Relaxed structures: Pnnm CaBr2(100) on I41/amd HfSiO4(101)

2 cells of CaBr2(100) on 2 of HfSiO4(101), with [010] along [010]; the film is strained by +2.3% and −4.9% in the plane and +2.5% along its normal. The learned potential PET-MAD placed the film on the substrate, for up to three pairs of terminations. DFT then relaxed up to 6 Å on each side of the interface, with the rest of the substrate held and the rest of the film rigid, and the same atoms of each slab alone.

The interface (24 Br, 12 Ca, 20 Hf, 80 O and 20 Si atoms), relaxed in r2SCAN+rVV10:
156
Lattice="-3.8999 5.2712 0 -7.1246 -5.2712 0 0 0 56" pbc="T T F"
O -7.156 -3.673 7.095
O -9.506 -0.499 7.094
O -3.993 -0.499 7.094
O -5.543 1.598 7.095
Hf -8.136 -1.942 7.264
Hf -2.623 -1.941 7.264
O -8.148 2.126 7.553
O -2.636 2.126 7.553
Si -10.746 0.205 7.835
Si -5.234 0.205 7.835
O -6.575 -0.786 7.912
O -1.063 -0.786 7.912
Si -4.17 -3.084 9.131
Si -2.558 2.187 9.131
O -8.348 -2.097 9.278
O -2.836 -2.097 9.278
O -6.721 -4.971 9.514
O -5.108 0.3 9.514
O -5.437 -2.504 9.942
O -7.887 0.805 9.942
O -2.375 0.805 9.942
O -3.824 2.768 9.942
Hf -6.819 -0.966 10.229
Hf -1.307 -0.966 10.229
Hf -5.735 -4.242 11.303
Hf -4.123 1.03 11.303
O -7.164 -2.734 11.652
O -8.611 -0.78 11.652
O -3.099 -0.78 11.652
O -5.552 2.537 11.652
O -5.858 -0.256 11.915
O -0.346 -0.256 11.915
O -4.267 -3.157 12.406
Si -8.475 -2.192 12.425
Si -2.963 -2.192 12.425
O -2.654 2.115 12.406
O -6.027 -4.459 13.548
Si -5.719 -0.153 13.528
Si -0.207 -0.153 13.528
O -4.415 0.812 13.548
O -8.336 -2.089 14.038
O -2.823 -2.089 14.038
O -5.58 -1.559 14.325
O -7.023 0.392 14.325
O -1.51 0.392 14.325
O -3.967 3.712 14.325
Hf -4.575 -3.385 14.631
Hf -2.963 1.886 14.631
Hf -7.331 -1.346 15.734
Hf -1.819 -1.346 15.734
O -6.327 -3.171 16.04
O -8.783 0.149 16.04
O -3.271 0.149 16.04
O -4.714 2.1 16.04
O -3.571 -2.642 16.327
O -1.958 2.629 16.327
Si -6.187 -4.578 16.837
O -5.879 -0.271 16.817
O -0.367 -0.271 16.817
Si -4.575 0.693 16.837
Si -8.944 -2.539 17.94
Si -3.431 -2.539 17.94
O -7.64 -1.574 17.959
O -2.127 -1.574 17.959
O -6.048 -4.475 18.45
O -4.436 0.796 18.45
O -4.735 -1.994 18.736
O -7.192 1.326 18.736
O -1.68 1.326 18.736
O -3.123 3.277 18.736
Hf -6.187 -0.5 19.043
Hf -0.675 -0.5 19.043
Hf -5.044 -3.732 20.145
Hf -3.431 1.54 20.145
O -6.496 -2.237 20.451
O -7.939 -0.286 20.451
O -2.427 -0.286 20.451
O -4.883 3.034 20.451
O -6.795 -5.027 20.738
O -5.183 0.244 20.738
O -3.592 -2.657 21.229
Si -7.8 -1.692 21.248
Si -2.288 -1.692 21.248
O -1.979 2.614 21.229
Si -6.656 -4.925 22.351
O -5.352 -3.96 22.371
Si -5.044 0.347 22.351
O -3.74 1.311 22.371
O -7.664 -1.597 22.862
O -6.049 3.677 22.865
O -4.908 -1.065 23.133
O -6.365 0.88 23.123
O -0.843 0.885 23.132
O -3.283 4.212 23.145
Hf -7.794 2.388 23.471
Hf -2.281 2.38 23.464
Hf -6.675 -0.854 24.53
Hf -5.035 4.416 24.555
O -5.61 -2.633 24.902
O -2.58 0.644 24.885
O -8.112 0.65 24.876
O -3.986 2.62 24.883
O -8.364 -2.196 25.182
O -6.754 3.076 25.19
O -5.195 0.283 25.533
O -6.819 -4.972 25.598
Si -5.483 -4.039 25.708
Si -3.859 1.222 25.689
O -5.309 4.201 26.75
Si -8.286 -2.048 26.808
O -7 -1.021 26.794
Si -6.627 3.227 26.816
O -9.281 1.288 27.318
O -3.795 1.262 27.31
O -9.647 -1.495 27.471
O -4.072 -1.448 27.495
Hf -5.468 0.026 27.625
Hf -7.071 -5.218 27.744
O -8.01 -3.386 27.688
O -6.415 1.853 27.671
Ca -4.246 -3.051 29.219
Ca -2.685 2.157 29.224
Br -1.837 -0.58 29.665
Br -6.083 -0.727 30.003
Br -9.587 -0.049 30.139
Br -4.075 1.983 31.631
Br -3.888 -2.592 32.092
Br -7.783 -4.38 32.775
Ca -5.401 3.563 33.665
Ca -9.096 0.862 33.884
Br -6.565 1.28 35.291
Br -3.003 3.916 35.291
Br -6.396 -2.672 35.687
Br -2.833 -0.037 35.687
Ca -5.277 -0.445 37.18
Ca -1.715 2.191 37.18
Br -7.723 -0.852 38.672
Br -4.161 1.784 38.672
Br -3.992 -2.17 39.07
Br -0.43 0.466 39.07
Ca -9.01 0.872 40.563
Ca -5.448 3.507 40.563
Br -6.565 1.28 42.055
Br -3.003 3.916 42.055
Br -6.396 -2.672 42.451
Br -2.833 -0.037 42.451
Ca -5.265 -0.477 43.965
Ca -1.702 2.159 43.965
Br -3.813 -2.43 45.469
Br -0.25 0.205 45.469
Br -7.527 -1.144 45.709
Br -3.964 1.492 45.709
Ca -8.991 0.836 47.209
Ca -5.429 3.472 47.209
Br -6.963 1.822 48.911
Br -3.401 4.458 48.911

The strained slab of Pnnm CaBr2(100) alone (24 Br and 12 Ca atoms), relaxed in r2SCAN+rVV10:
36
Lattice="-3.8999 5.2712 0 -7.1246 -5.2712 0 0 0 33.6" pbc="T T F"
Br -6.768 -2.214 6.79
Br -3.213 0.431 6.786
Ca -5.254 -0.535 8.469
Ca -1.692 2.1 8.47
Br -3.793 -2.512 9.973
Br -0.23 0.121 9.97
Br -7.541 -1.17 10.22
Br -3.979 1.465 10.223
Ca -8.993 0.788 11.716
Ca -5.431 3.425 11.716
Br -6.559 1.223 13.225
Br -2.997 3.858 13.225
Br -6.389 -2.73 13.621
Br -2.827 -0.095 13.621
Ca -5.271 -0.502 15.114
Ca -1.709 2.133 15.114
Br -7.717 -0.91 16.606
Br -4.155 1.726 16.606
Br -3.986 -2.228 17.005
Br -0.424 0.408 17.005
Ca -9.004 0.814 18.497
Ca -5.442 3.449 18.497
Br -6.559 1.223 19.989
Br -2.997 3.858 19.989
Br -6.389 -2.73 20.385
Br -2.827 -0.095 20.385
Ca -5.258 -0.535 21.899
Ca -1.696 2.101 21.899
Br -3.807 -2.488 23.403
Br -0.244 0.147 23.403
Br -7.52 -1.202 23.643
Br -3.958 1.434 23.643
Ca -8.985 0.778 25.143
Ca -5.422 3.414 25.143
Br -6.957 1.765 26.845
Br -3.395 4.4 26.845
